Relaxed surfaces of CdV2O6 (Pbcn)

Miller indices refer to the conventional cell with roughly a = 14.2 Å, b = 5.7 Å, c = 4.9 Å. A slab's termination, or an adsorbate's site, needn't be the most stable one. Unless it was free, the lattice is the bulk crystal's, which may come from another functional.

A (010) slab (8 Cd, 48 O and 16 V atoms), relaxed in r2SCAN:
72
Lattice="4.8908 0 0 0 14.1411 0 0 0 25.1896" pbc="T T F"
O 0.743 2.108 6.716
O 1.702 12.033 6.716
O 4.502 5.747 7.478
O 2.834 8.394 7.478
O 3.008 3.515 7.649
O 4.328 10.626 7.649
V 1.533 2.562 8.02
V 0.912 11.579 8.02
Cd 1.223 7.071 8.223
Cd 3.668 0 8.538
V 3.867 4.746 8.601
V 3.469 9.395 8.601
O 1.985 1.133 8.889
O 0.461 13.008 8.889
O 0.489 3.59 8.996
O 1.956 10.551 8.996
O 2.44 5.586 9.232
O 0.005 8.555 9.232
O 4.845 5.628 10.147
O 2.492 8.513 10.147
O 4.344 1.314 10.418
O 2.993 12.827 10.418
O 2.908 3.563 10.582
O 4.428 10.578 10.582
Cd 1.223 0 10.842
V 1.321 4.689 10.805
V 1.124 9.452 10.805
Cd 3.668 7.071 11.345
V 3.73 2.36 11.544
V 3.606 11.781 11.544
O 0.477 3.517 11.774
O 1.968 10.624 11.774
O 1.897 5.788 11.901
O 0.549 8.353 11.901
O 2.309 1.491 12.118
O 0.137 12.65 12.118
O 4.754 1.491 13.072
O 2.582 12.65 13.072
O 4.342 5.788 13.288
O 2.994 8.353 13.288
O 2.922 3.517 13.416
O 4.414 10.624 13.416
V 1.285 2.36 13.646
V 1.161 11.781 13.646
Cd 1.223 7.071 13.845
Cd 3.668 0 14.348
V 3.767 4.689 14.385
V 3.57 9.452 14.385
O 0.462 3.563 14.607
O 1.983 10.578 14.607
O 1.898 1.314 14.772
O 0.547 12.827 14.772
O 2.399 5.628 15.043
O 0.046 8.513 15.043
O 4.885 5.586 15.958
O 2.451 8.555 15.958
O 2.935 3.59 16.193
O 4.402 10.551 16.193
O 4.43 1.133 16.3
O 2.906 13.008 16.3
V 1.422 4.746 16.589
V 1.024 9.395 16.589
Cd 1.223 0 16.652
Cd 3.668 7.071 16.967
V 3.979 2.562 17.17
V 3.358 11.579 17.17
O 0.563 3.515 17.54
O 1.883 10.626 17.54
O 2.057 5.747 17.711
O 0.389 8.394 17.711
O 3.188 2.108 18.473
O 4.148 12.033 18.473

A (310) slab (12 Cd, 72 O and 24 V atoms), relaxed in r2SCAN:
108
Lattice="4.8908 0 0 0 22.327 0 0 0 24.8578" pbc="T T F"
O 1.371 4.322 6.656
O 1.075 15.486 6.656
O 0.552 9.902 6.904
O 1.893 21.066 6.904
O 0.924 1.629 7.053
O 1.521 12.793 7.053
V 1.392 3.184 7.751
V 1.377 11.122 7.754
V 1.053 14.347 7.751
V 1.069 22.286 7.754
Cd 0.938 8.121 7.964
O 2.87 10.447 8.009
Cd 1.507 19.285 7.964
O 4.466 21.611 8.009
O 4.366 6.474 8.281
O 2.97 17.637 8.281
O 3.043 2.969 8.363
O 4.293 14.132 8.363
O 0.502 3.732 9.2
O 1.944 14.895 9.2
O 1.8 0.151 9.287
O 0.645 11.314 9.287
O 2.354 7.67 9.577
O 0.091 18.834 9.577
V 3.77 6.609 9.798
V 3.567 17.772 9.798
V 3.816 2.918 9.953
Cd 3.71 10.255 9.972
V 3.52 14.081 9.953
Cd 3.627 21.419 9.972
O 4.319 1.359 10.12
O 3.017 12.523 10.12
O 2.926 5.124 10.153
O 4.814 8.346 10.168
O 4.41 16.287 10.153
O 2.522 19.509 10.168
O 0.483 6.074 10.855
O 1.963 17.237 10.855
O 2.359 2.854 10.978
O 0.087 14.017 10.978
V 1.315 4.577 11.2
O 1.886 9.779 11.229
V 1.13 15.741 11.2
O 0.56 20.943 11.229
V 1.32 8.244 11.311
V 1.126 19.407 11.311
Cd 1.266 0.964 11.394
Cd 1.179 12.127 11.394
O 4.782 3.57 11.567
O 2.554 14.734 11.567
O 2.893 7.394 12.035
O 4.443 18.557 12.035
O 4.351 10.83 12.13
O 2.985 21.994 12.13
O 1.906 4.79 12.728
O 0.54 15.954 12.728
O 0.448 8.227 12.823
O 1.997 19.39 12.823
O 0.109 0.886 13.291
O 2.336 12.05 13.291
Cd 3.625 3.493 13.463
V 3.765 7.377 13.546
Cd 3.712 14.656 13.463
V 3.571 18.54 13.546
O 4.331 5.841 13.629
O 3.005 17.004 13.629
V 3.761 11.043 13.658
V 3.576 22.207 13.658
O 2.532 1.603 13.88
O 4.804 12.767 13.88
O 2.928 9.547 14.003
O 4.408 20.71 14.003
O 0.572 3.098 14.738
O 2.369 7.275 14.69
O 0.481 10.497 14.704
O 1.873 14.261 14.738
O 0.077 18.438 14.69
O 1.965 21.66 14.704
V 1.075 1.539 14.905
Cd 1.264 5.365 14.885
V 1.37 12.703 14.905
Cd 1.181 16.529 14.885
V 1.324 9.012 15.06
V 1.121 20.175 15.06
O 4.8 7.95 15.281
O 2.537 19.114 15.281
O 3.091 4.306 15.571
O 4.246 15.47 15.571
O 4.389 0.725 15.658
O 2.947 11.889 15.658
O 1.847 1.488 16.495
O 0.598 12.652 16.495
O 1.921 9.147 16.577
O 0.525 20.31 16.577
O 0.425 5.173 16.849
O 2.02 16.337 16.849
Cd 3.384 7.499 16.894
Cd 3.953 18.663 16.894
V 3.499 1.273 17.107
V 3.822 4.498 17.104
V 3.838 12.436 17.107
V 3.514 15.662 17.104
O 3.967 2.828 17.805
O 3.37 13.991 17.805
O 2.997 5.718 17.954
O 4.339 16.881 17.954
O 3.52 0.134 18.202
O 3.816 11.298 18.202

A (110) slab (8 Cd, 48 O and 16 V atoms), relaxed in r2SCAN:
72
Lattice="4.8908 0 0 0 15.269 0 0 0 24.9456" pbc="T T F"
O 4.243 1.751 7.047
O 3.093 9.385 7.047
O 2.95 6.738 7.289
O 4.386 14.373 7.289
V 3.867 0.536 7.999
V 3.469 8.17 7.999
O 4.459 4.476 8.284
Cd 1.22 5.924 8.254
O 2.877 12.111 8.284
Cd 1.225 13.558 8.254
O 2.128 0.323 8.531
O 0.317 7.958 8.531
O 2.914 2.53 9.368
O 4.422 10.164 9.368
O 4.787 0.545 9.602
O 2.549 8.18 9.602
V 3.837 3.978 9.707
V 3.499 11.612 9.707
V 1.428 1.527 9.905
V 1.017 9.162 9.905
O 2.404 5.039 9.96
O 0.041 12.673 9.96
O 0.532 2.971 10.325
O 1.913 10.605 10.325
O 4.841 5.361 10.787
O 2.495 12.996 10.787
O 1.922 0.86 11.329
Cd 3.617 7.14 11.308
O 0.523 8.495 11.329
Cd 3.719 14.775 11.308
V 1.366 4.782 11.692
V 1.079 12.417 11.692
O 2.984 3.664 11.955
O 4.352 11.299 11.955
O 1.893 6.201 12.368
O 0.552 13.835 12.368
O 4.339 1.434 12.578
O 2.997 9.068 12.578
O 0.539 3.97 12.99
O 1.907 11.605 12.99
V 3.812 2.852 13.254
V 3.524 10.487 13.254
Cd 1.172 0.494 13.638
O 4.367 6.774 13.617
Cd 1.274 8.129 13.638
O 2.969 14.409 13.617
O 2.396 2.273 14.159
O 0.05 9.908 14.159
O 2.977 4.664 14.621
O 4.359 12.298 14.621
O 4.85 2.596 14.986
V 3.873 6.107 15.04
O 2.486 10.23 14.986
V 3.463 13.742 15.04
V 1.392 3.657 15.239
V 1.054 11.291 15.239
O 2.342 7.089 15.344
O 0.103 14.723 15.344
O 0.469 5.105 15.577
O 1.977 12.739 15.577
O 4.573 7.311 16.415
O 2.763 14.946 16.415
Cd 3.666 1.711 16.691
O 2.013 3.158 16.661
Cd 3.671 9.345 16.691
O 0.432 10.793 16.661
V 1.422 7.099 16.947
V 1.023 14.733 16.947
O 0.505 0.896 17.656
O 1.94 8.531 17.656
O 1.798 5.884 17.899
O 0.647 13.518 17.899

A (311) slab (16 Cd, 96 O and 32 V atoms), relaxed in r2SCAN:
144
Lattice="7.5558 0 0 1.9417 18.0292 0 0 0 26.2894" pbc="T T F"
O 5 0.159 7.056
O 1.842 10.054 7.088
O 8.179 6.488 7.345
O 1.613 1.983 7.852
O 3.891 17.3 7.921
O 7.912 14.556 8.018
O 2.907 15.019 7.962
O 5.265 8.198 8.15
O 5.584 5.462 8.151
O 3.019 5.563 8.362
O 6.047 10.825 8.407
O 5.23 14.242 8.392
V 5.285 0.23 8.598
V 0.966 0.624 8.573
O 6.795 1.425 8.627
V 4.48 6.559 8.642
V 2.127 9.628 8.596
Cd 3.052 3.396 8.746
Cd 6.958 12.786 8.721
Cd 6.718 3.555 8.799
V 1.197 6.473 8.802
O 2.471 7.886 8.77
Cd 3.79 12.7 8.815
V 4.658 15.874 8.758
O 8.895 17.056 8.753
V 9.087 15.298 8.892
V 6.346 9.287 9.028
O 6.123 16.681 9.139
O 4.216 1.487 9.186
O 3.302 10.676 9.308
O 0.781 4.824 9.44
O 8.155 9.85 9.483
O 7.349 7.407 9.702
O 2.113 13.594 9.886
O 1.467 0.721 10.166
O 5.012 3.941 10.284
O 4.624 6.719 10.344
O 3.843 15.755 10.274
O 5.777 9.256 10.605
O 8.35 15.385 10.834
O 4.917 12.469 10.921
O 7.491 12.757 10.864
O 2.438 3.328 10.955
O 7.608 17.951 11.035
O 2.119 6.068 11.128
Cd 3.47 1.235 11.302
O 7.363 3.269 11.337
V 1.251 4.369 11.413
V 6.533 7.29 11.415
Cd 4.133 10.447 11.545
O 2.795 8.629 11.556
V 1.748 13.369 11.574
Cd 7.456 1.071 11.704
O 6.792 5.615 11.693
V 7.22 16.4 11.676
V 5.555 4.069 11.827
Cd 8.318 10.128 11.764
O 2.238 11.79 11.802
O 5.951 14.764 11.761
V 3.329 7.094 11.877
V 6.107 13.067 11.92
O 5.347 17.123 11.936
V 4.007 16.023 12.092
O 7.684 8.07 12.328
O 5.049 2.431 12.409
O 3.013 14.294 12.351
O 2.758 17.035 12.396
O 5.131 7.569 12.52
O 4.32 4.981 12.64
O 6.613 11.201 12.738
O 1.837 1.572 13.024
O 1.408 4.484 13.146
O 8.089 13.545 13.143
O 7.66 16.457 13.265
O 2.884 6.828 13.551
O 5.177 13.048 13.649
O 4.367 10.46 13.769
O 6.739 0.994 13.893
O 6.484 3.735 13.938
O 4.448 15.598 13.88
O 1.814 9.959 13.961
V 5.49 2.006 14.198
O 4.15 0.906 14.354
V 3.391 4.962 14.37
V 6.169 10.936 14.412
O 3.546 3.265 14.528
O 7.26 6.24 14.487
Cd 1.18 7.901 14.525
V 3.943 13.96 14.462
V 2.278 1.629 14.614
O 2.706 12.414 14.596
Cd 2.042 16.958 14.585
V 7.75 4.66 14.715
Cd 5.365 7.582 14.745
O 6.702 9.4 14.734
V 2.964 10.739 14.875
V 8.247 13.66 14.876
O 2.135 14.76 14.953
Cd 6.028 16.794 14.987
O 7.378 11.961 15.162
O 1.889 0.078 15.255
O 7.059 14.701 15.335
O 2.007 5.272 15.425
O 4.58 5.56 15.369
O 1.147 2.644 15.455
O 3.721 8.773 15.685
O 4.874 11.31 15.945
O 5.655 2.274 16.016
O 4.485 14.088 16.005
O 8.03 17.309 16.123
O 7.385 4.435 16.403
O 2.149 10.622 16.587
O 1.343 8.179 16.806
O 8.716 13.205 16.849
O 6.196 7.353 16.982
O 3.374 1.348 17.15
O 5.281 16.542 17.103
V 3.152 8.742 17.261
V 0.41 2.731 17.398
O 0.602 0.973 17.536
V 4.839 2.155 17.532
Cd 5.708 5.329 17.475
O 7.027 10.143 17.52
V 8.301 11.557 17.487
Cd 2.779 14.474 17.491
Cd 6.445 14.634 17.543
Cd 2.539 5.243 17.569
V 5.017 11.47 17.647
V 7.371 8.401 17.693
O 2.703 16.605 17.662
V 8.531 17.406 17.716
V 4.213 17.799 17.691
O 4.268 3.787 17.898
O 3.45 7.204 17.883
O 6.478 12.466 17.928
O 4.232 9.831 18.14
O 3.913 12.568 18.138
O 6.59 3.01 18.327
O 1.586 3.473 18.272
O 5.607 0.729 18.368
O 7.884 16.046 18.438
O 1.319 11.541 18.945
O 7.655 7.975 19.201
O 4.497 17.87 19.233
